Relaxed structures from a DFT study of the aqueous half-reaction [MoOCl2(H2O)3] + e⁻ ⇌ [MoCl2(OH)2(H2O)2]⁻

They can include metastable forms and fragments. Learned potentials proposed many of the starting structures.

A dissolved species (2 Cl, 6 H, 1 Mo and 4 O atoms, charge -1, quartet), relaxed in B3LYP-D4 in a continuum of water:
13
pbc="F F F"
Mo -0.448 0.046 -0.274
Cl 1.14 1.435 -1.581
Cl -1.699 -1.322 1.388
O -1.984 1.374 -0.5
O -1.059 -1.043 -1.892
O 1.251 -1.419 0.031
O 0.258 1.234 1.534
H -1.826 1.992 -1.229
H -0.399 -1.702 -2.155
H 2.147 -1.044 0.006
H 1.207 -1.941 0.85
H 1.134 1.644 1.448
H 0.277 0.746 2.374

A dissolved species (2 Cl, 6 H, 1 Mo and 4 O atoms, charge -1, quartet), relaxed in B3LYP-D4 in a continuum of water:
13
pbc="F F F"
Mo -0.39 -0.159 -0.39
Cl -2.711 0.346 -1.025
Cl -0.835 -2.43 0.599
O 0.258 1.707 -0.952
O 0.114 -0.957 -2.204
O 1.731 -0.479 0.264
O -0.757 0.735 1.667
H -0.401 2.205 -1.457
H -0.338 1.603 1.795
H -0.196 -1.871 -2.291
H 1.84 -1.195 0.912
H -0.471 0.194 2.422
H 2.155 0.301 0.661

A dissolved species (2 Cl, 6 H, 1 Mo and 4 O atoms, charge -1, quartet), relaxed in B3LYP-D4 in a continuum of water:
13
pbc="F F F"
Mo -0.449 -0.399 -0.129
Cl -0.598 -2.422 -1.518
Cl -1.09 -1.468 2.064
O 0.316 0.696 -1.688
O 1.692 -0.932 0.414
O -2.367 0.2 -0.504
O -0.166 1.479 1.062
H -2.449 0.585 -1.39
H 0.33 0.21 -2.525
H 1.87 -1.026 1.365
H -0.01 1.342 2.012
H 2.359 -0.308 0.083
H 0.562 2.044 0.754

A dissolved species (2 Cl, 6 H, 1 Mo and 4 O atoms, charge -1, quartet), relaxed in B3LYP-D4 in a continuum of water:
13
pbc="F F F"
Mo 0.017 0.082 -0.52
Cl 1.889 1.705 -0.267
Cl -1.724 -1.679 -0.324
O -0.846 1.019 1.352
O 1.298 -1.294 0.76
O 0.835 -0.758 -2.192
O -1.151 1.329 -1.644
H -1.322 0.42 1.951
H -0.211 1.499 1.91
H 1.926 -0.847 1.353
H 0.808 -1.92 1.319
H 0.24 -1.403 -2.604
H -1.757 1.847 -1.094

A dissolved species with 12 outer waters (2 Cl, 30 H, 1 Mo and 16 O atoms, charge -1, quartet), relaxed in B3LYP-D4 in a continuum of water:
49
pbc="F F F"
Mo -0.627 -1.813 0.413
Cl -3.074 -1.994 0.105
Cl -0.351 -4.212 1.043
O -0.668 0.24 0.03
O -0.228 -2.213 -1.591
O 1.556 -1.568 0.753
O -0.897 -1.291 2.555
H -1.131 0.57 -0.761
H -1.062 -0.318 2.652
H -0.72 -2.966 -1.95
H 2.046 -1.972 -0.016
H -0.059 -1.473 3.063
H 1.784 -0.6 0.691
O 2.531 0.395 -2.349
H 1.622 0.288 -2.736
H 3.053 0.852 -3.025
O -1.274 1.395 2.281
H -0.467 1.877 2.555
H -1.055 1.063 1.354
O 2.352 0.66 4.515
H 2.058 1.323 3.843
H 3.315 0.76 4.565
O 0.014 -0.164 -3.228
H -0.659 0.49 -2.944
H -0.126 -0.957 -2.624
O 2.449 -2.384 -1.652
H 2.678 -1.483 -1.963
H 1.459 -2.418 -1.765
O 1.538 -1.796 3.583
H 1.879 -0.928 3.915
H 1.821 -1.838 2.647
O 1.385 2.381 2.613
H 1.652 3.312 2.633
H 1.647 2.042 1.722
O -1.821 1.711 -2.235
H -2.718 1.782 -1.817
H -1.388 2.558 -2.049
O -3.928 0.77 1.479
H -3.11 1.123 1.884
H -3.667 -0.116 1.148
O 1.774 1.074 0.26
H 0.8 0.861 0.091
H 2.191 1.026 -0.627
O -4.254 1.86 -1.022
H -4.57 2.772 -0.938
H -4.151 1.533 -0.092
O -0.19 -0.861 -5.868
H 0.702 -0.747 -6.227
H -0.111 -0.604 -4.915

A dissolved species with 12 outer waters (2 Cl, 30 H, 1 Mo and 16 O atoms, charge -1, quartet), relaxed in B3LYP-D4 in a continuum of water:
49
pbc="F F F"
Mo -0.851 -0.635 -0.265
Cl -3.053 -0.467 -1.421
Cl -1.349 -2.869 0.761
O -0.309 1.284 -0.869
O -0.038 -1.494 -1.969
O 1.116 -0.705 0.706
O -1.629 0.339 1.583
H -0.7 1.579 -1.711
H -1.197 1.229 1.715
H -0.607 -2.183 -2.342
H 1.632 -1.561 0.617
H -1.493 -0.198 2.413
H 1.704 -0.001 0.31
O -1.758 1.75 -3.375
H -2.363 1.13 -2.918
H -2.233 2.594 -3.407
O 2.588 -2.882 0.362
H 2.706 -2.713 -0.614
H 3.464 -2.753 0.756
O -1.185 -1.336 3.625
H -1.193 -2.072 2.983
H -0.231 -1.094 3.713
O 0.606 0.191 -3.938
H -0.064 0.897 -3.882
H 0.333 -0.447 -3.217
O 1.429 -0.457 3.467
H 1.499 0.482 3.699
H 1.347 -0.464 2.486
O -4.388 0.517 1.356
H -3.423 0.553 1.544
H -4.395 0.262 0.414
O 2.282 1.366 -0.516
H 2.74 1.094 -1.344
H 1.316 1.465 -0.778
O -0.442 2.712 1.38
H 0.491 2.719 1.689
H -0.384 2.344 0.454
O 2.32 2.561 1.957
H 2.757 3.426 1.956
H 2.48 2.193 1.057
O 3.13 0.41 -2.969
H 3.762 0.801 -3.591
H 2.241 0.452 -3.413
O 2.501 -2.282 -2.251
H 2.935 -1.441 -2.499
H 1.54 -2.021 -2.151
O -5.058 -1.788 2.755
H -5.721 -1.532 3.413
H -4.856 -0.953 2.268
